Relaxed crystal structures

Zr4CuGa (P4/mcc), relaxed in r2SCAN:
{"group": "P4/mcc", "cell": {"a": 6.7, "c": 5.292}, "sites": [["Zr", "8m", 0.1532, 0.6579, 0], ["Cu", "2a", 0, 0, 0.25], ["Ga", "2c", 0.5, 0.5, 0.25]]}

SrRhSn3 (I4mm), relaxed in r2SCAN:
{"group": "I4mm", "cell": {"a": 4.816, "c": 11.079}, "sites": [["Sr", "2a", 0, 0, 0], ["Rh", "2a", 0, 0, 0.3457], ["Sn", "2a", 0, 0, 0.5756], ["Sn", "4b", 0, 0.5, 0.2503]]}

NbNi4Au (F-43m), relaxed in r2SCAN:
{"group": "F-43m", "cell": {"a": 6.69}, "sites": [["Nb", "4a", 0, 0, 0], ["Ni", "16e", 0.6251, 0.6251, 0.6251], ["Au", "4c", 0.25, 0.25, 0.25]]}

NbNi4Ag (F-43m), relaxed in r2SCAN:
{"group": "F-43m", "cell": {"a": 6.689}, "sites": [["Nb", "4a", 0, 0, 0], ["Ni", "16e", 0.6249, 0.6249, 0.6249], ["Ag", "4c", 0.25, 0.25, 0.25]]}

Zr2Zn (I4/mcm), relaxed in r2SCAN:
{"group": "I4/mcm", "cell": {"a": 7.017, "c": 4.866}, "sites": [["Zr", "8h", 0.1523, 0.6523, 0], ["Zn", "4a", 0, 0, 0.25]]}
